Relaxed point defects in HfTi5C5 (C2/m)

Each is one defect in a periodic cell, named by the atoms that it adds and removes. Nearby atoms may have rearranged, and its site needn't be the most stable one. Unless it was free, the lattice is the bulk crystal's, which may come from another functional.

Sb in place of one Hf atom (C30Hf5SbTi30), relaxed in r2SCAN:
66
Lattice="-2.9369 6.596 -5.8984 -5.8739 0 -11.7967 -9.8128 0 -0.0032" pbc="T T T"
C -12.721 4.399 -15.673
Ti -14.695 4.395 -14.747
Ti -6.977 2.21 -13.761
C -16.681 4.391 -13.825
Ti -11.866 4.401 -13.75
C -8.774 2.195 -12.813
C -13.683 4.393 -12.817
Ti -13.689 2.209 -12.707
Ti -8.801 4.398 -12.7
Hf -10.78 2.199 -11.798
C -5.874 2.166 -11.797
C -10.78 4.398 -11.798
Hf -5.874 4.384 -11.797
Ti -12.756 0 -10.893
Ti -7.871 2.209 -10.89
Ti -12.76 4.398 -10.897
C -7.877 0 -10.785
C -12.786 2.195 -10.783
C -7.877 4.393 -10.78
Ti -9.686 0 -9.847
C -4.888 0 -9.778
Ti -14.584 2.21 -9.836
C -9.784 2.197 -9.774
Ti -9.694 4.401 -9.846
C -4.88 4.391 -9.772
Ti -6.861 0 -8.833
Ti -11.758 2.201 -8.849
Ti -6.866 4.395 -8.849
C -8.841 0 -7.925
C -13.744 2.205 -7.927
Ti -8.929 2.195 -7.852
C -8.839 4.399 -7.924
Ti -4.04 4.386 -7.863
Ti -4.03 0 -7.847
C -5.836 0 -6.914
C -10.746 2.203 -6.918
C -5.838 4.401 -6.915
Ti -10.773 0 -6.804
Ti -5.864 2.198 -6.801
Ti -10.752 4.387 -6.808
Hf -7.843 0 -5.9
C -2.937 0 -5.898
C -7.843 2.198 -5.9
Hf -2.937 2.212 -5.898
Hf -7.843 4.397 -5.9
C -2.937 4.43 -5.898
Ti -4.914 0 -4.996
Ti -9.823 2.198 -4.999
Ti -4.934 4.387 -4.992
C -9.85 0 -4.886
C -4.94 2.203 -4.882
C -9.849 4.401 -4.885
Ti -11.657 0 -3.952
C -6.846 0 -3.875
Ti -6.757 2.195 -3.948
C -1.943 2.205 -3.873
Ti -11.647 4.386 -3.937
Ti -8.826 0 -2.967
Ti -3.929 2.201 -2.951
C -10.799 0 -2.022
Ti -6.001 0 -1.953
C -5.902 2.197 -2.026
C -7.81 0 -1.015
Ti -2.931 0 -0.907
C -4.906 0 -0.002
Sb 0 0 0

Sb in place of one Ti atom (C30Hf6SbTi29), relaxed in r2SCAN:
66
Lattice="-2.9369 6.596 -5.8984 -5.8739 0 -11.7967 -9.8128 0 -0.0032" pbc="T T T"
Ti -17.513 4.424 -15.752
C -12.72 4.406 -15.679
Ti -14.702 4.377 -14.748
Ti -6.969 2.21 -13.755
C -16.684 4.406 -13.817
Ti -11.891 4.424 -13.745
C -8.777 2.2 -12.822
C -13.691 4.392 -12.81
Ti -13.699 2.21 -12.712
Ti -8.78 4.413 -12.682
Hf -10.785 2.209 -11.816
C -5.881 2.186 -11.768
C -10.773 4.41 -11.827
Hf -5.869 4.387 -11.779
Ti -12.756 0 -10.913
C -7.94 0 -10.858
Ti -7.874 2.183 -10.913
Ti -12.768 4.386 -10.886
C -12.776 2.204 -10.788
C -7.877 4.396 -10.773
Ti -9.765 0 -9.886
Ti -14.576 2.172 -9.854
C -14.572 0 -9.804
C -9.783 2.19 -9.781
Ti -9.685 4.386 -9.84
C -4.881 4.4 -9.764
Sb -6.859 0 -8.848
Ti -11.765 2.219 -8.85
Ti -6.859 4.453 -8.848
C -8.958 0 -7.896
C -13.747 2.19 -7.919
C -8.836 4.4 -7.932
Ti -4.032 4.386 -7.857
Ti -3.952 0 -7.811
Ti -8.954 2.172 -7.846
C -10.754 2.204 -6.911
C -5.84 4.396 -6.924
Ti -10.774 0 -6.787
C -5.777 0 -6.839
Ti -5.843 2.183 -6.784
Ti -10.762 4.386 -6.814
Hf -7.853 0 -5.859
C -2.935 0 -5.889
C -7.836 2.186 -5.928
Hf -2.932 2.209 -5.881
Hf -7.848 4.387 -5.918
C -2.944 4.41 -5.87
Ti -4.913 0 -4.969
Ti -9.831 2.21 -4.987
Ti -4.937 4.413 -5.015
C -9.842 0 -4.87
C -4.94 2.2 -4.874
C -9.839 4.392 -4.89
Ti -11.65 0 -3.947
C -6.86 0 -3.871
Ti -6.748 2.21 -3.942
C -1.944 2.196 -3.866
Ti -8.828 0 -2.952
Ti -3.922 2.143 -2.95
C -10.796 0 -2.032
Ti -6.006 0 -1.957
C -5.899 2.196 -2.034
C -7.814 0 -1.033
Ti -2.93 0 -0.931
Hf -9.803 0 -0.045
C -4.909 0 -0.011

Sb in place of one C atom (C29Hf6SbTi30), relaxed in r2SCAN:
66
Lattice="-2.9369 6.596 -5.8984 -5.8739 0 -11.7967 -9.8128 0 -0.0032" pbc="T T T"
C -12.73 4.393 -15.679
Ti -14.71 4.423 -14.754
C -16.669 4.369 -13.801
Ti -11.895 4.389 -13.751
Ti -6.957 2.208 -13.739
C -8.777 2.202 -12.818
C -13.688 4.396 -12.821
Ti -13.699 2.211 -12.717
Ti -8.791 4.404 -12.695
C -15.683 2.205 -11.82
Hf -10.764 2.217 -11.817
C -10.779 4.401 -11.805
Hf -5.874 4.386 -11.785
Ti -12.589 0 -11.045
Ti -7.855 2.19 -10.894
Ti -12.732 4.424 -10.914
C -7.901 0 -10.796
C -12.768 2.229 -10.802
C -7.885 4.385 -10.767
Ti -9.734 0 -9.881
Ti -14.571 2.462 -9.866
Ti -9.696 4.381 -9.851
C -9.794 2.203 -9.781
C -14.676 4.459 -9.779
Sb -4.872 0 -9.69
Ti -11.774 2.173 -8.856
Ti -6.872 4.413 -8.843
Ti -7.142 0 -8.732
C -8.937 0 -7.895
C -13.732 2.227 -7.903
Ti -8.958 2.207 -7.852
C -8.839 4.386 -7.936
Ti -4.02 4.388 -7.841
Ti -3.891 0 -7.518
C -10.751 2.2 -6.922
C -5.84 4.394 -6.92
Ti -10.773 0 -6.786
C -5.835 0 -6.843
Ti -5.854 2.192 -6.796
Ti -10.762 4.385 -6.819
Hf -7.845 0 -5.882
C -7.842 2.195 -5.906
Hf -2.937 2.21 -5.887
C -12.746 4.391 -5.922
Hf -7.827 4.379 -5.918
C -2.919 0 -5.792
Ti -9.795 2.172 -5.015
Ti -4.918 4.406 -4.996
C -9.837 0 -4.888
Ti -4.948 0 -4.921
C -4.948 2.211 -4.869
C -9.831 4.367 -4.904
Ti -11.649 0 -3.951
Ti -6.76 2.215 -3.953
Ti -11.635 4.134 -3.967
C -6.852 0 -3.879
C -11.739 2.137 -3.881
Ti -8.804 0 -2.995
Ti -3.935 2.183 -2.944
C -10.819 0 -2.078
Ti -5.987 0 -1.994
C -5.902 2.21 -2.038
C -7.799 0 -1.067
Ti -2.934 0 -0.928
Hf -9.885 0 -0.206
C -4.865 0 -0.058
